Relaxed structures from a DFT study of N on S's site in free-standing monolayer MoS2 (2H) under 2% biaxial tension

They can include metastable forms and reference structures, such as a clean host or a free molecule. Learned potentials proposed many of the starting structures, and made any amorphous part.

A slab (Mo36NS71, charge +1), relaxed in rev-vdW-DF2:
108
Lattice="19.4005 0 0 -9.7003 16.8013 0 0 0 19" pbc="T T F"
S 0 1.867 7.829
S 3.237 1.863 8.048
S 16.164 1.863 8.048
S -1.615 4.672 8.048
S 1.615 4.672 8.048
S -8.079 15.867 8.048
S 8.079 15.867 8.048
S 6.472 1.865 8.071
S 9.7 1.868 8.073
S 12.928 1.865 8.071
S 4.851 4.668 8.066
S 8.085 4.669 8.074
S 11.316 4.669 8.073
S 14.549 4.668 8.066
S -3.234 7.473 8.07
S 0 7.484 8.057
S 3.234 7.473 8.071
S 6.469 7.467 8.073
S 9.7 7.467 8.076
S 12.932 7.468 8.073
S -4.852 10.267 8.072
S -1.617 10.273 8.068
S 1.618 10.273 8.068
S 4.852 10.267 8.072
S 8.084 10.266 8.073
S 11.316 10.266 8.073
S -6.462 13.064 8.071
S -3.229 13.064 8.068
S 0 13.068 8.069
S 3.229 13.064 8.068
S 6.462 13.064 8.071
S 9.7 13.066 8.066
S -4.836 15.86 8.057
S -1.611 15.866 8.068
S 1.611 15.866 8.068
S 4.835 15.859 8.057
Mo 0 0.095 9.544
Mo -1.535 2.753 9.544
Mo 1.535 2.753 9.544
Mo 9.7 0 9.618
Mo 4.84 2.794 9.603
Mo 8.083 2.801 9.619
Mo 11.317 2.801 9.619
Mo 14.561 2.794 9.602
Mo -3.223 5.595 9.602
Mo 0 5.607 9.592
Mo 3.223 5.595 9.602
Mo 6.462 5.598 9.619
Mo 9.7 5.6 9.623
Mo 12.938 5.598 9.618
Mo -4.85 8.4 9.619
Mo -1.615 8.404 9.612
Mo 1.615 8.404 9.613
Mo 4.851 8.4 9.619
Mo 8.083 8.401 9.623
Mo 11.317 8.401 9.623
Mo -6.468 11.201 9.619
Mo -3.234 11.201 9.618
Mo 0 11.203 9.617
Mo 3.234 11.201 9.618
Mo 6.468 11.201 9.619
Mo 9.7 11.206 9.619
Mo -8.083 14.013 9.603
Mo -4.846 14.001 9.613
Mo -1.615 14 9.617
Mo 1.615 14 9.617
Mo 4.846 14.001 9.613
Mo 8.083 14.013 9.602
Mo -6.461 16.798 9.592
Mo -3.232 16.798 9.613
Mo 3.231 16.798 9.613
Mo 6.461 16.798 9.592
N -0.001 1.867 10.466
S 3.184 1.863 11.118
S 16.217 1.863 11.118
S -1.588 4.626 11.118
S 1.589 4.626 11.118
S -8.105 15.913 11.119
S 8.105 15.913 11.118
S 6.457 1.864 11.156
S 9.7 1.867 11.168
S 12.943 1.864 11.156
S 4.836 4.659 11.154
S 8.08 4.666 11.169
S 11.321 4.666 11.169
S 14.564 4.659 11.154
S -3.226 7.46 11.156
S 0 7.466 11.154
S 3.226 7.461 11.156
S 6.464 7.465 11.169
S 9.7 7.467 11.171
S 12.936 7.465 11.169
S -4.85 10.267 11.167
S -1.616 10.268 11.165
S 1.616 10.268 11.165
S 4.85 10.267 11.167
S 8.084 10.271 11.169
S 11.316 10.271 11.169
S -6.469 13.077 11.156
S -3.232 13.068 11.165
S 0 13.068 11.165
S 3.232 13.068 11.165
S 6.469 13.077 11.156
S 9.7 13.084 11.154
S -4.851 15.869 11.155
S -1.616 15.867 11.165
S 1.616 15.867 11.165
S 4.851 15.869 11.154

A slab (Mo36NS71, net moment 1 μB), relaxed in rev-vdW-DF2:
108
Lattice="19.4005 0 0 -9.7003 16.8013 0 0 0 19" pbc="T T F"
S 0 1.867 7.833
S 3.232 1.867 8.037
S 16.168 1.867 8.037
S -1.616 4.666 8.037
S 1.616 4.666 8.037
S -8.084 15.869 8.037
S 8.084 15.869 8.037
S 6.467 1.866 8.064
S 9.7 1.868 8.07
S 12.933 1.866 8.064
S 4.851 4.667 8.059
S 8.084 4.667 8.071
S 11.317 4.667 8.071
S 14.55 4.667 8.059
S -3.233 7.468 8.064
S 0 7.477 8.052
S 3.233 7.468 8.064
S 6.467 7.467 8.071
S 9.7 7.467 8.074
S 12.933 7.467 8.071
S -4.851 10.267 8.07
S -1.617 10.27 8.066
S 1.618 10.27 8.066
S 4.851 10.267 8.07
S 8.084 10.267 8.071
S 11.317 10.267 8.071
S -6.466 13.068 8.064
S -3.231 13.066 8.067
S 0 13.068 8.067
S 3.232 13.066 8.066
S 6.466 13.068 8.064
S 9.7 13.067 8.059
S -4.842 15.863 8.052
S -1.614 15.867 8.067
S 1.614 15.867 8.066
S 4.842 15.863 8.052
Mo 0 0.1 9.535
Mo -1.53 2.751 9.535
Mo 1.53 2.75 9.535
Mo 3.231 0.002 9.585
Mo 6.464 -0.001 9.609
Mo 9.7 0 9.616
Mo 12.937 -0.001 9.609
Mo 16.17 0.002 9.585
Mo 4.837 2.798 9.598
Mo 8.08 2.799 9.616
Mo 11.32 2.799 9.616
Mo 14.564 2.798 9.597
Mo -3.225 5.59 9.597
Mo 0 5.597 9.585
Mo 3.225 5.59 9.598
Mo 6.462 5.598 9.615
Mo 9.7 5.6 9.62
Mo 12.939 5.598 9.615
Mo -4.848 8.398 9.616
Mo -1.614 8.399 9.609
Mo 1.615 8.398 9.609
Mo 4.848 8.398 9.616
Mo 8.083 8.401 9.62
Mo 11.318 8.401 9.62
Mo -6.468 11.204 9.616
Mo -3.234 11.201 9.616
Mo 0 11.201 9.614
Mo 3.234 11.201 9.616
Mo 6.468 11.204 9.616
Mo 9.7 11.207 9.615
Mo -8.088 14.014 9.598
Mo -4.851 14.004 9.609
Mo -1.617 14.001 9.615
Mo 1.617 14.001 9.615
Mo 4.851 14.004 9.609
Mo 8.088 14.014 9.598
N 0 1.867 10.503
S 3.174 1.867 11.118
S 16.227 1.867 11.118
S -1.587 4.615 11.118
S 1.587 4.615 11.118
S 0 7.454 11.149
S -8.113 15.92 11.119
S -4.862 15.875 11.149
S 4.862 15.875 11.149
S 8.113 15.92 11.118
S 6.45 1.866 11.155
S 9.7 1.867 11.164
S 12.95 1.866 11.154
S 4.834 4.658 11.152
S 8.079 4.665 11.165
S 11.322 4.665 11.165
S 14.567 4.658 11.151
S -3.224 7.454 11.154
S 3.224 7.453 11.154
S 6.462 7.464 11.165
S 9.7 7.467 11.167
S 12.938 7.464 11.164
S -4.85 10.268 11.163
S -1.616 10.264 11.16
S 1.616 10.264 11.16
S 4.85 10.268 11.163
S 8.084 10.273 11.165
S 11.316 10.273 11.165
S -6.474 13.083 11.155
S -3.236 13.07 11.161
S 0 13.068 11.162
S 3.236 13.07 11.16
S 6.474 13.083 11.154
S 9.7 13.087 11.152
S -1.62 15.869 11.161
S 1.62 15.869 11.16

A slab (Mo36NS71, charge -1), relaxed in rev-vdW-DF2:
108
Lattice="19.4005 0 0 -9.7003 16.8013 0 0 0 19" pbc="T T F"
S -0.001 1.867 7.83
S 3.223 1.873 8.034
S 16.177 1.872 8.036
S -1.617 4.656 8.035
S 1.617 4.655 8.034
S -8.095 15.874 8.034
S 8.094 15.873 8.036
S 6.463 1.867 8.064
S 9.701 1.866 8.075
S 12.938 1.866 8.066
S 4.852 4.668 8.058
S 8.084 4.665 8.075
S 11.318 4.665 8.076
S 14.549 4.667 8.06
S -3.231 7.463 8.065
S 0 7.467 8.055
S 3.232 7.464 8.065
S 6.465 7.468 8.075
S 9.7 7.467 8.079
S 12.936 7.467 8.075
S -4.849 10.267 8.074
S -1.616 10.267 8.071
S 1.617 10.267 8.072
S 4.85 10.268 8.075
S 8.082 10.268 8.075
S 11.318 10.268 8.075
S -6.469 13.071 8.063
S -3.233 13.068 8.07
S 0.001 13.068 8.073
S 3.234 13.068 8.073
S 6.469 13.071 8.066
S 9.7 13.066 8.058
S -4.85 15.868 8.053
S -1.616 15.868 8.071
S 1.618 15.868 8.072
S 4.85 15.868 8.057
Mo 0 0.119 9.533
Mo -1.515 2.742 9.533
Mo 1.514 2.741 9.533
Mo 3.22 0.008 9.583
Mo 6.459 0.001 9.61
Mo 9.7 -0.001 9.619
Mo 12.942 0.001 9.613
Mo 16.181 0.008 9.586
Mo 4.835 2.803 9.598
Mo 8.078 2.796 9.619
Mo 11.323 2.796 9.62
Mo 14.566 2.803 9.601
Mo 0 5.585 9.584
Mo 3.229 5.586 9.599
Mo 6.462 5.597 9.617
Mo 9.701 5.598 9.624
Mo 12.939 5.597 9.618
Mo 16.173 5.585 9.6
Mo -4.844 8.397 9.619
Mo -1.613 8.393 9.611
Mo 1.614 8.393 9.612
Mo 4.844 8.397 9.619
Mo 8.082 8.402 9.623
Mo 11.319 8.401 9.623
Mo -6.466 11.208 9.618
Mo -3.233 11.201 9.618
Mo 0 11.199 9.619
Mo 3.233 11.201 9.62
Mo 6.467 11.208 9.62
Mo 9.7 11.206 9.617
Mo -4.855 14.008 9.61
Mo -1.618 14.001 9.618
Mo 1.618 14.001 9.62
Mo 4.855 14.008 9.613
Mo 8.094 14.012 9.6
Mo 11.307 14.012 9.598
N 0 1.867 10.558
S 3.16 1.874 11.122
S 16.242 1.874 11.125
S -1.585 4.6 11.124
S 1.587 4.599 11.123
S 0 7.44 11.149
S -8.127 15.928 11.122
S -4.874 15.881 11.148
S 8.128 15.928 11.124
S 6.443 1.867 11.157
S 9.7 1.865 11.166
S 12.958 1.867 11.16
S 4.833 4.656 11.153
S 8.077 4.663 11.166
S 11.323 4.663 11.167
S 14.568 4.657 11.154
S -3.221 7.446 11.158
S 3.222 7.446 11.158
S 6.461 7.463 11.167
S 9.701 7.467 11.17
S 12.941 7.464 11.167
S -4.849 10.268 11.165
S -1.616 10.26 11.162
S 1.615 10.259 11.163
S 4.849 10.268 11.166
S 8.084 10.274 11.167
S 11.318 10.275 11.166
S -6.479 13.088 11.157
S -3.24 13.073 11.161
S -0.001 13.068 11.166
S 3.239 13.072 11.164
S 6.48 13.088 11.159
S 9.701 13.088 11.153
S -1.625 15.87 11.162
S 1.624 15.87 11.164
S 4.874 15.881 11.151
